Relaxed structures from a DFT study of these cases:
- a Ga vacancy near the interface of amorphous Al2O3 on amorphous InGaZnO4
- a Ga vacancy with added H near the interface of amorphous Al2O3 on amorphous InGaZnO4

They can include metastable forms and reference structures, such as a clean host or a free molecule. Learned potentials proposed many of the starting structures, and made any amorphous part.

A periodic cell (Al52Ga19In20O158Zn20, charge -1), relaxed in HSE06:
269
Lattice="11 0 0 0 11 0 0 0 25.6374" pbc="T T T"
Ga 8.367 3.716 0.234
O 7.579 9.438 0.243
O 0.267 9.882 0.252
In 2.606 3.927 0.491
Zn 3.553 0.505 0.633
Zn 6.863 0.185 0.653
O 5.735 7.173 0.751
Ga 5.705 5.276 1.088
O 8.993 5.29 1.101
In 10.952 6.093 1.134
In 3.584 7.476 1.087
In 9.402 9.038 1.072
O 5.817 3.187 1.196
O 1.382 7.673 1.152
O 3.85 5.358 1.323
O 3.056 2.171 1.626
O 9.075 2.655 1.608
Zn 10.986 2.856 1.592
O 3.339 9.787 1.588
O 0.393 0.929 1.728
Zn 1.463 9.606 1.838
O 0.907 4.441 2.204
O 5.804 0.259 2.334
O 8.808 10.525 2.519
Ga 5.813 2.074 2.587
O 9.645 7.5 2.554
O 6.381 5.516 2.901
Zn 8.444 5.75 2.927
Ga 10.377 0.262 3.086
O 4.259 7.661 3.109
Ga 2.841 1.971 3.416
Zn 8.832 2.82 3.499
O 0.409 9.689 3.51
In 4.267 9.836 3.466
O 1.071 6.685 3.777
O 7.151 2.01 3.866
O 4.592 2.614 3.911
Zn 4.979 4.626 3.985
Ga 1.339 4.837 3.977
Ga 10.739 7.941 3.978
O 2.907 0.307 4.124
In 7.378 10.861 4.16
O 9.288 4.501 4.27
Zn 2.887 7.082 4.348
In 6.006 7.286 4.296
O 1.66 2.957 4.379
O 6.029 9.338 4.387
O 10.107 1.415 4.499
O 3.2 5.126 4.595
Zn 1.613 10.156 5.042
O 7.858 6.862 5.089
O 2.977 8.817 5.179
Ga 5.691 2.34 5.534
O 8.727 10.015 5.533
O 6.136 4.157 5.565
Zn 0.109 2.88 5.659
O 10.599 8.063 5.773
O 0.825 4.827 5.896
O 6.51 0.789 5.98
In 8.275 4.968 5.975
O 4.999 6.818 6.118
In 2.753 3.915 6.334
In 9.755 0.479 6.5
In 8.632 8.193 6.643
O 4.137 2.274 6.663
Zn 0.277 6.481 6.723
O 0.799 10.68 6.732
In 3.846 8.279 6.999
O 9.733 2.537 7.065
Zn 2.737 0.812 7.22
O 1.493 2.43 7.187
Zn 5.664 5.341 7.272
O 9.399 6.241 7.396
O 4.13 10.322 7.472
O 1.709 7.618 7.625
In 6.292 10.741 7.745
O 7.441 4.37 7.791
O 6.994 8.739 7.861
Ga 0.779 9.224 7.893
O 3.94 4.477 7.987
O 8.397 0.38 8.147
In 8.059 2.503 8.532
Ga 4.378 2.58 8.614
O 10.057 9.002 8.573
O 6.06 1.804 8.721
In 0.234 2.946 8.792
Zn 8.569 5.442 9.031
O 4.118 8.229 9.092
O 3.317 1.075 9.182
O 5.813 6.018 9.216
O 1.842 9.687 9.37
Ga 3.832 10.083 9.505
O 10.966 1.059 9.604
O 9.444 3.735 9.659
Ga 4.24 5.255 9.723
Zn 2.199 7.579 9.655
In 6.19 8.002 9.69
O 5.723 10.269 9.921
O 1.614 3.875 9.996
In 9.343 10.904 9.954
Ga 9.932 7.907 10.104
Zn 1.681 0.48 10.197
O 8.309 7.013 10.197
O 4.417 3.475 10.317
O 0.4 6.906 10.395
Zn 6.156 1.132 10.624
O 8.082 1.473 10.593
O 3.066 6.219 10.706
Ga 2.858 3.134 11.278
O 9.726 9.38 11.259
O 3.308 9.874 11.534
In 1.017 5.255 11.552
O 2.188 1.511 11.722
In 9.218 2.79 11.737
O 5.836 7.977 11.923
Zn 7.893 6.36 12.053
O 5.191 1.445 12.243
O 0.029 3.511 12.335
O 5.839 6.546 12.291
O 8.346 4.586 12.385
O 2.764 4.401 12.586
Zn 4.7 10.62 12.583
Zn 3.852 6.01 12.656
O 10.121 0.995 12.762
Ga 2.225 9.107 12.868
Ga 0.926 1.306 12.993
Ga 9.772 9.097 13.097
O 8.286 7.947 13.192
O 0.506 8.323 13.296
O 3.29 7.727 13.42
Ga 5.907 2.33 13.642
O 7.777 2.268 13.644
O 0.362 5.641 13.571
Ga 6.57 8.4 13.702
O 1.669 10.691 13.742
O 6.014 4.131 13.936
O 6.116 10.196 13.905
Al 7.909 4.128 14.022
Al 0.138 3.969 14.128
O 0.972 2.395 14.414
Al 0.556 7.023 14.57
O 9.581 10.06 14.626
In 9.348 1.211 14.776
O 9.488 3.661 14.86
O 7.609 5.631 15.003
O 4.038 5.734 15.112
O 5.737 7.562 15.147
Al 5.776 5.426 15.225
Al 3.61 7.506 15.203
O 5.347 1.566 15.281
O 3.219 9.338 15.436
Al 6.239 0.022 15.506
Al 1.857 10.475 15.482
O 1.94 6.811 15.585
O 10.172 7.323 15.605
O 3.094 3.403 15.859
O 0.728 4.28 15.973
Al 2.493 5.092 15.995
O 7.828 0.481 16.115
Al 1.47 2.514 16.137
Al 9.839 9.043 16.076
Al 8.578 6.603 16.164
O 2.26 0.926 16.334
O 8.165 8.393 16.329
Al 4.623 2.808 16.427
O 0.519 9.704 16.369
O 10.554 1.895 16.564
O 5.755 4.197 16.63
O 5.626 9.828 16.634
Al 9.824 3.597 16.71
Al 6.465 8.199 16.894
Al 3.986 9.41 17.029
O 9.047 5.194 17.179
O 4.053 7.668 17.201
O 8.062 2.932 17.251
O 6.909 6.442 17.353
Al 7.275 4.531 17.534
Al 7.915 1.254 17.721
O 2.527 5.303 17.784
O 4.328 1.977 17.929
O 2.85 10.203 17.99
O 1.596 2.607 18.056
Al 1.07 9.628 18.098
Al 2.686 1.053 18.203
Al 2.861 6.947 18.336
O 10.376 3.551 18.503
O 1.428 7.956 18.496
O 10.249 9.139 18.546
O 6.5 0.619 18.572
Al 10.899 1.811 18.618
O 6.742 8.569 18.649
Al 1.232 4.347 18.653
O 0.884 0.249 18.842
O 9.295 0.824 18.751
O 0.181 5.755 18.993
Al 7.278 6.897 19.127
Al 9.48 5.082 19.21
O 7.497 4.825 19.295
O 9.018 6.893 19.306
Al 10.769 7.473 19.253
Al 5.157 1.59 19.481
Al 6.372 10.094 19.616
Al 9.443 10.29 19.643
O 3.432 0.964 19.943
O 4.723 9.4 19.925
O 3.536 6.77 19.951
O 1.986 4.231 20.326
O 0.472 1.949 20.443
O 5.979 2.966 20.399
O 6.037 6.506 20.357
O 7.94 9.995 20.469
Al 0.928 0.225 20.731
Al 6.22 4.756 20.766
O 5.794 0.517 20.893
O 9.748 4.72 20.945
Al 4.925 7.857 20.863
O 2.043 9.785 20.858
Al 3.721 10.474 20.915
O 0.134 7.555 20.984
Al 2.987 5.521 21.053
O 10.38 10.435 21.091
Al 1.338 3.028 21.466
Al 6.604 1.883 21.729
O 4.413 4.664 21.694
Al 0.038 5.83 21.749
Al 1.683 8.174 21.79
O 6.188 8.637 21.943
O 1.796 6.268 22.11
O 3.565 8.181 22.078
Al 7.609 9.558 22.151
O 8.267 2.335 22.278
O 7.213 4.878 22.32
Al 8.915 4.209 22.447
O 1.008 0.465 22.537
O 2.716 2.469 22.511
O 0.435 3.972 22.615
O 3.92 10.941 22.711
Al 4.16 3.408 22.919
Al 10.618 10.209 22.867
O 9.815 6.004 23.037
O 9.099 9.048 22.984
O 5.639 2.446 23.114
O 7.144 0.062 23.154
Al 2.497 0.845 23.283
O 0.789 8.853 23.294
Al 6.605 5.753 23.748
Al 4.168 7.925 23.684
Al 5.399 10.791 23.703
Al 8.449 1.332 23.767
O 5.062 6.465 23.777
Al 9.287 7.46 23.779
O 9.958 0.447 24.161
O 9.326 3.706 24.219
Al 0.106 3.895 24.308
O 7.618 7.129 24.279
O 5.292 9.161 24.418
O 4.074 3.47 24.687
O 2.823 8.006 24.804
O 2.142 0.502 24.937
Al 5.734 2.654 25.024
Al 1.048 8.372 25.027
O 6.692 4.57 25.125
O 5.199 0.815 25.178
O 7.511 1.929 25.169
O 1.027 5.072 25.231
O 10.282 7.638 25.245
Al 6.537 8.181 25.227
O 0.544 2.519 25.315
Al 0.422 0.704 25.469

A periodic cell (Al52Ga19In20O158Zn20, charge -2, net moment 1 μB), relaxed in HSE06:
269
Lattice="11 0 0 0 11 0 0 0 25.6374" pbc="T T T"
Ga 8.37 3.716 0.231
O 7.577 9.432 0.24
O 0.269 9.88 0.252
In 2.605 3.929 0.486
Zn 3.554 0.508 0.645
Zn 6.863 0.178 0.665
O 5.745 7.169 0.759
Ga 5.705 5.272 1.091
O 8.992 5.294 1.094
In 10.952 6.097 1.133
In 3.593 7.48 1.085
O 1.385 7.672 1.149
In 9.402 9.04 1.067
O 5.814 3.187 1.198
O 3.849 5.361 1.315
O 3.047 2.177 1.625
O 9.079 2.663 1.607
Zn 10.989 2.857 1.59
O 3.337 9.784 1.59
O 0.383 0.93 1.722
Zn 1.462 9.604 1.84
O 0.905 4.446 2.196
O 5.791 0.264 2.333
O 9.636 7.503 2.55
O 8.796 10.528 2.509
Ga 5.815 2.079 2.593
O 6.38 5.514 2.904
Zn 8.436 5.753 2.919
Ga 10.364 0.265 3.08
O 4.263 7.657 3.106
Ga 2.836 1.985 3.419
Zn 8.836 2.825 3.502
O 0.396 9.692 3.499
In 4.255 9.836 3.475
O 1.058 6.692 3.762
O 7.159 2.01 3.857
O 4.589 2.622 3.907
Zn 4.98 4.633 4.001
Ga 1.329 4.843 3.97
Ga 10.725 7.947 3.979
O 2.891 0.315 4.11
In 7.368 10.868 4.165
O 9.28 4.515 4.262
Zn 2.878 7.085 4.335
In 6.003 7.291 4.31
O 1.642 2.966 4.368
O 6.022 9.342 4.382
O 10.098 1.42 4.488
O 3.192 5.132 4.584
Zn 1.6 10.166 5.033
O 7.852 6.878 5.104
O 2.963 8.823 5.151
O 8.711 10.027 5.54
Ga 5.661 2.353 5.553
O 6.131 4.16 5.574
Zn 0.093 2.894 5.66
O 10.589 8.082 5.769
O 0.815 4.848 5.879
O 6.469 0.79 5.963
In 8.276 4.98 5.976
O 4.982 6.822 6.12
In 2.734 3.949 6.342
In 9.733 0.498 6.508
O 4.094 2.303 6.641
Zn 0.278 6.499 6.722
In 8.625 8.21 6.679
O 0.771 10.696 6.708
O 9.693 2.561 7.034
In 3.827 8.298 6.991
Zn 2.692 0.833 7.202
O 1.456 2.463 7.175
Zn 5.669 5.378 7.311
O 9.413 6.247 7.382
O 4.074 10.35 7.42
O 1.706 7.632 7.604
In 6.262 10.762 7.74
O 7.438 4.421 7.796
O 6.972 8.75 7.884
Ga 0.751 9.229 7.864
O 3.926 4.501 7.993
O 8.377 0.396 8.149
In 8.057 2.536 8.524
O 10.031 8.99 8.543
Ga 4.343 2.609 8.603
O 6.048 1.897 8.663
In 0.245 2.957 8.817
Zn 8.6 5.457 9.029
O 3.256 1.124 9.141
O 4.107 8.271 9.073
O 5.787 6.045 9.256
O 1.806 9.711 9.325
Ga 3.791 10.128 9.471
O 10.945 1.055 9.575
O 9.46 3.75 9.641
Ga 4.219 5.263 9.744
Zn 2.212 7.634 9.673
In 6.167 8.04 9.745
O 5.652 10.425 9.806
O 1.633 3.912 9.988
In 9.306 10.929 9.975
Ga 9.93 7.916 10.101
Zn 1.655 0.471 10.211
O 8.332 6.992 10.195
O 4.41 3.475 10.325
O 0.417 6.934 10.378
Zn 6.112 1.242 10.58
O 8.065 1.522 10.572
O 3.077 6.262 10.727
O 9.721 9.388 11.249
Ga 2.845 3.146 11.29
O 3.275 9.891 11.467
In 1.048 5.3 11.561
O 2.154 1.532 11.706
In 9.227 2.801 11.741
O 6.016 8.593 11.756
Zn 7.845 6.336 12.033
O 5.232 1.298 12.251
O 0.027 3.562 12.312
Zn 5.013 10.309 12.336
O 8.295 4.551 12.383
O 2.793 4.431 12.578
O 5.898 6.527 12.623
O 10.134 1.022 12.748
Zn 3.92 6.033 12.681
Ga 2.268 9.142 12.852
Ga 0.942 1.279 13.015
Ga 9.759 9.029 13.084
O 8.338 7.846 13.23
O 0.535 8.323 13.279
O 3.333 7.769 13.429
Ga 5.903 2.225 13.644
O 0.4 5.646 13.58
Ga 6.526 8.237 13.605
O 7.782 2.224 13.654
O 1.666 10.684 13.761
O 5.999 4.038 13.977
Al 7.882 4.082 14.026
O 6.185 10.076 13.975
Al 0.139 3.973 14.112
O 0.993 2.413 14.399
Al 0.587 7.037 14.562
O 9.603 10.046 14.591
In 9.334 1.181 14.764
O 9.493 3.655 14.844
O 7.598 5.575 15.034
O 4.025 5.713 15.094
Al 5.762 5.401 15.214
Al 3.641 7.505 15.216
O 5.734 7.529 15.217
O 5.369 1.513 15.312
O 3.216 9.324 15.476
Al 1.86 10.453 15.496
Al 6.255 10.946 15.508
O 1.956 6.812 15.593
O 10.187 7.311 15.585
O 3.099 3.387 15.87
O 0.726 4.271 15.979
Al 2.495 5.082 15.99
Al 9.835 9.03 16.032
O 7.845 0.441 16.133
Al 1.472 2.506 16.131
Al 8.591 6.586 16.146
O 2.246 0.912 16.343
Al 4.636 2.782 16.42
O 8.189 8.37 16.354
O 0.503 9.693 16.385
O 10.559 1.887 16.557
Al 9.838 3.595 16.694
O 5.741 4.191 16.65
O 5.628 9.813 16.697
Al 6.472 8.176 16.888
Al 3.986 9.392 17.061
O 8.07 2.93 17.235
O 9.072 5.194 17.185
O 4.045 7.65 17.233
O 6.929 6.426 17.378
Al 7.28 4.533 17.521
Al 7.921 1.251 17.712
O 2.516 5.29 17.786
O 4.326 1.962 17.932
O 2.842 10.192 18.012
O 1.597 2.595 18.062
Al 1.058 9.614 18.113
Al 2.684 1.043 18.202
Al 2.852 6.931 18.342
O 10.384 3.546 18.501
O 1.422 7.941 18.514
O 6.513 0.627 18.589
Al 10.901 1.803 18.611
O 10.262 9.133 18.605
Al 1.234 4.331 18.659
O 6.757 8.556 18.66
O 9.295 0.827 18.76
O 0.879 0.242 18.854
O 0.195 5.74 19.053
Al 7.291 6.891 19.129
Al 9.483 5.065 19.213
O 7.508 4.798 19.297
O 9.026 6.873 19.335
Al 10.768 7.467 19.278
Al 5.155 1.583 19.48
Al 6.379 10.085 19.599
Al 9.441 10.296 19.658
O 4.732 9.392 19.932
O 3.428 0.961 19.952
O 3.542 6.757 19.955
O 2.009 4.21 20.329
O 0.474 1.945 20.45
O 5.972 2.957 20.408
O 6.047 6.494 20.36
O 7.934 9.997 20.48
Al 0.928 0.222 20.736
Al 6.235 4.745 20.755
O 5.781 0.508 20.902
Al 4.93 7.843 20.858
O 2.046 9.782 20.872
Al 3.729 10.472 20.917
O 9.743 4.696 20.955
O 0.127 7.558 21.01
Al 2.993 5.509 21.055
O 10.373 10.449 21.111
Al 1.35 3.017 21.468
Al 6.598 1.872 21.73
O 4.419 4.662 21.708
Al 0.038 5.818 21.739
Al 1.685 8.167 21.794
O 6.189 8.613 21.961
O 1.797 6.258 22.105
O 3.568 8.168 22.078
Al 7.605 9.546 22.154
O 8.261 2.322 22.284
O 7.214 4.867 22.323
Al 8.911 4.193 22.448
O 1.008 0.462 22.549
O 2.725 2.457 22.518
O 0.451 3.965 22.615
O 3.921 10.928 22.722
Al 4.165 3.4 22.92
Al 10.619 10.206 22.874
O 9.823 5.993 23.04
O 9.098 9.042 22.99
O 5.641 2.433 23.122
O 7.142 0.049 23.164
Al 2.501 0.836 23.289
O 0.793 8.852 23.301
Al 6.607 5.746 23.747
Al 4.175 7.924 23.682
Al 5.399 10.788 23.712
Al 8.443 1.319 23.771
O 5.069 6.466 23.798
Al 9.294 7.451 23.776
O 9.955 0.443 24.17
O 9.329 3.7 24.217
Al 0.109 3.898 24.303
O 7.625 7.119 24.28
O 5.293 9.158 24.427
O 4.079 3.469 24.689
O 2.829 8.005 24.803
O 2.145 0.5 24.946
Al 5.736 2.649 25.028
Al 1.053 8.37 25.029
O 6.695 4.564 25.125
O 5.198 0.812 25.186
O 7.511 1.923 25.175
O 1.027 5.075 25.228
O 10.285 7.636 25.245
Al 6.54 8.171 25.223
O 0.548 2.521 25.311
Al 0.423 0.705 25.469

A periodic cell (Al52Ga19In20O158Zn20, charge -3), relaxed in HSE06:
269
Lattice="11 0 0 0 11 0 0 0 25.6374" pbc="T T T"
Ga 8.375 3.705 0.221
O 7.587 9.427 0.258
O 0.267 9.873 0.264
In 2.614 3.929 0.487
Zn 6.807 0.157 0.612
Zn 3.613 0.484 0.664
O 5.769 7.155 0.761
Ga 5.716 5.261 1.101
O 9.002 5.289 1.071
In 10.96 6.084 1.099
In 3.611 7.482 1.084
O 1.391 7.656 1.137
In 9.409 9.031 1.092
O 5.835 3.189 1.198
O 3.858 5.364 1.325
O 3.059 2.176 1.608
O 9.077 2.66 1.6
Zn 10.985 2.848 1.583
O 3.344 9.729 1.572
O 0.393 0.925 1.727
Zn 1.477 9.585 1.836
O 5.607 0.283 2.168
O 0.907 4.44 2.176
O 9.669 7.47 2.547
Ga 5.814 2.043 2.572
O 8.846 10.466 2.605
O 6.407 5.51 2.913
Zn 8.457 5.708 2.895
Ga 10.414 0.256 3.115
O 4.333 7.664 3.108
Ga 2.87 1.968 3.399
In 4.342 9.848 3.427
Zn 8.833 2.769 3.503
O 0.442 9.669 3.503
O 1.134 6.687 3.74
O 7.163 1.897 3.819
O 4.618 2.61 3.901
Ga 1.359 4.833 3.942
Zn 5.024 4.622 4.02
Ga 10.779 7.911 3.963
O 2.939 0.291 4.077
O 9.25 4.479 4.247
O 1.669 2.948 4.335
Zn 2.949 7.075 4.34
In 6.067 7.312 4.311
O 6.148 9.374 4.293
In 7.551 10.863 4.354
O 10.087 1.419 4.485
O 3.222 5.116 4.574
Zn 1.67 10.12 5.007
O 7.884 6.887 5.158
O 3.055 8.809 5.154
Ga 5.661 2.314 5.56
Zn 0.066 2.814 5.598
O 6.164 4.11 5.579
O 10.633 8.027 5.747
O 0.798 4.807 5.825
O 8.83 10.082 5.78
O 6.506 0.785 6.026
In 8.3 4.966 5.982
O 5.029 6.803 6.108
In 2.716 3.914 6.294
O 4.064 2.272 6.592
Zn 0.314 6.454 6.705
In 8.687 8.185 6.75
O 0.893 10.63 6.711
In 9.875 0.438 6.918
In 3.895 8.279 7.009
O 1.428 2.444 7.119
O 9.668 2.548 7.059
Zn 2.693 0.777 7.155
Zn 5.686 5.363 7.313
O 9.463 6.182 7.389
O 4.099 10.326 7.433
O 1.782 7.551 7.59
O 7.444 4.438 7.808
Ga 0.815 9.132 7.835
In 6.294 10.755 7.812
O 6.966 8.719 7.915
O 3.909 4.483 7.964
O 8.346 0.377 8.379
O 10.086 8.847 8.433
In 8.018 2.545 8.542
Ga 4.287 2.602 8.55
O 6.003 1.951 8.611
In 0.225 2.98 8.75
Zn 8.609 5.456 9.041
O 3.194 1.141 9.08
O 4.125 8.255 9.099
O 10.893 0.947 9.203
O 5.783 6.025 9.276
O 1.802 9.668 9.327
Ga 3.772 10.111 9.492
O 9.482 3.756 9.658
Ga 4.216 5.235 9.723
Zn 2.229 7.604 9.686
In 6.186 8.034 9.789
O 5.583 10.532 9.813
O 1.577 3.907 9.983
Zn 1.573 0.497 10.062
Ga 9.918 7.901 10.053
O 8.331 6.949 10.232
In 9.313 0.147 10.322
O 4.372 3.443 10.307
O 0.418 6.922 10.371
Zn 5.989 1.371 10.553
O 7.925 1.713 10.609
O 3.09 6.223 10.733
O 9.692 9.341 11.201
Ga 2.806 3.137 11.269
O 3.297 9.883 11.451
O 2.098 1.507 11.604
In 1.01 5.29 11.567
In 9.189 2.909 11.729
O 6.128 8.72 11.717
Zn 7.745 6.347 12.109
O 10.145 0.924 12.192
Zn 5.102 10.326 12.242
O 5.221 1.317 12.277
O 0.052 3.482 12.361
O 8.321 4.595 12.476
O 2.735 4.403 12.578
Zn 3.909 6.032 12.651
Ga 2.277 9.152 12.821
Ga 0.844 1.241 12.867
O 5.877 6.361 13.009
Ga 9.738 8.995 13.03
O 8.314 7.853 13.267
O 0.519 8.315 13.261
O 3.314 7.767 13.405
O 0.278 5.63 13.544
Ga 6.453 8.255 13.531
Ga 5.982 2.136 13.682
O 7.902 2.167 13.667
O 1.612 10.69 13.692
O 6.202 10.1 13.993
Al 0.079 3.947 14.127
O 6.067 3.918 14.054
Al 7.89 4.064 14.102
O 0.583 2.133 14.431
Al 0.547 7.016 14.524
O 9.624 10.133 14.488
Al 5.785 5.629 14.733
In 9.397 1.226 14.874
O 9.462 3.673 14.931
O 7.598 5.58 15.069
O 4.029 5.7 15.053
Al 3.607 7.493 15.2
O 5.696 7.599 15.232
O 5.405 1.482 15.344
O 3.14 9.325 15.445
Al 1.787 10.457 15.434
O 1.93 6.763 15.531
Al 6.278 10.926 15.538
O 10.158 7.345 15.553
O 3.075 3.314 15.803
O 0.782 4.217 15.829
Al 2.521 5.037 15.932
Al 9.788 9.071 15.93
Al 1.423 2.475 16.122
O 7.878 0.436 16.186
Al 8.567 6.619 16.164
O 2.177 0.885 16.326
O 8.171 8.426 16.329
Al 4.64 2.781 16.422
O 0.427 9.729 16.365
O 10.52 1.923 16.68
O 5.584 9.825 16.719
Al 9.768 3.616 16.763
O 5.672 4.13 16.793
Al 6.452 8.197 16.877
Al 3.93 9.399 17.02
O 9.108 5.25 17.22
O 3.965 7.654 17.195
O 8.072 2.977 17.279
O 6.96 6.477 17.383
Al 7.184 4.579 17.502
Al 7.909 1.291 17.748
O 2.408 5.29 17.744
O 4.274 1.9 17.909
O 2.798 10.173 18.011
O 1.589 2.603 18.052
Al 1.003 9.627 18.095
Al 2.65 1.028 18.193
Al 2.794 6.924 18.307
O 10.427 3.625 18.517
O 1.346 7.923 18.459
O 6.497 0.654 18.597
Al 10.894 1.833 18.628
Al 1.241 4.319 18.734
O 6.746 8.584 18.659
O 10.25 9.182 18.666
O 9.27 0.889 18.823
O 0.86 0.258 18.852
Al 7.289 6.919 19.127
Al 9.443 5.083 19.233
O 7.483 4.851 19.288
O 9.034 6.894 19.34
Al 10.747 7.524 19.324
O 0.242 5.745 19.381
Al 5.119 1.603 19.468
Al 6.363 10.11 19.597
Al 9.424 10.347 19.694
O 3.527 6.759 19.905
O 4.721 9.412 19.943
O 3.391 0.968 19.962
O 2.104 4.147 20.331
O 0.486 1.967 20.445
O 5.948 2.99 20.387
O 6.046 6.535 20.371
O 7.914 10.003 20.49
Al 0.926 0.239 20.738
Al 6.229 4.777 20.748
O 5.768 0.543 20.905
O 9.653 4.646 20.946
Al 4.913 7.862 20.854
O 2.028 9.782 20.87
Al 3.702 10.483 20.912
Al 2.992 5.524 21.032
O 0.066 7.681 21.047
O 10.351 10.519 21.142
Al 1.387 2.999 21.483
Al 10.99 5.845 21.571
Al 6.586 1.917 21.708
O 4.42 4.708 21.72
Al 1.658 8.178 21.802
O 1.743 6.268 22.014
O 6.154 8.647 21.988
O 3.551 8.135 22.074
Al 7.603 9.542 22.163
O 8.249 2.318 22.29
O 7.199 4.873 22.324
O 2.755 2.457 22.546
Al 8.9 4.198 22.463
O 1.031 0.483 22.552
O 0.445 3.936 22.587
O 3.911 10.904 22.712
Al 4.175 3.436 22.925
Al 10.623 10.221 22.885
O 9.83 6.005 22.963
O 9.102 9.043 22.987
O 5.651 2.478 23.107
O 7.149 0.028 23.177
Al 2.519 0.836 23.312
O 0.805 8.88 23.318
Al 9.315 7.443 23.748
Al 4.181 7.927 23.678
Al 5.402 10.761 23.675
Al 8.433 1.298 23.761
Al 6.613 5.748 23.752
O 5.081 6.476 23.815
O 9.958 0.442 24.173
O 9.338 3.727 24.216
Al 0.124 3.888 24.274
O 7.642 7.119 24.269
O 5.294 9.156 24.449
O 4.095 3.501 24.693
O 2.833 7.992 24.795
O 2.164 0.487 24.967
Al 5.745 2.661 25.012
Al 1.059 8.368 25.031
O 5.189 0.827 25.112
O 6.704 4.562 25.122
O 7.513 1.92 25.163
O 1.046 5.063 25.203
O 10.292 7.628 25.23
Al 6.554 8.161 25.223
O 0.547 2.513 25.303
Al 0.439 0.7 25.48
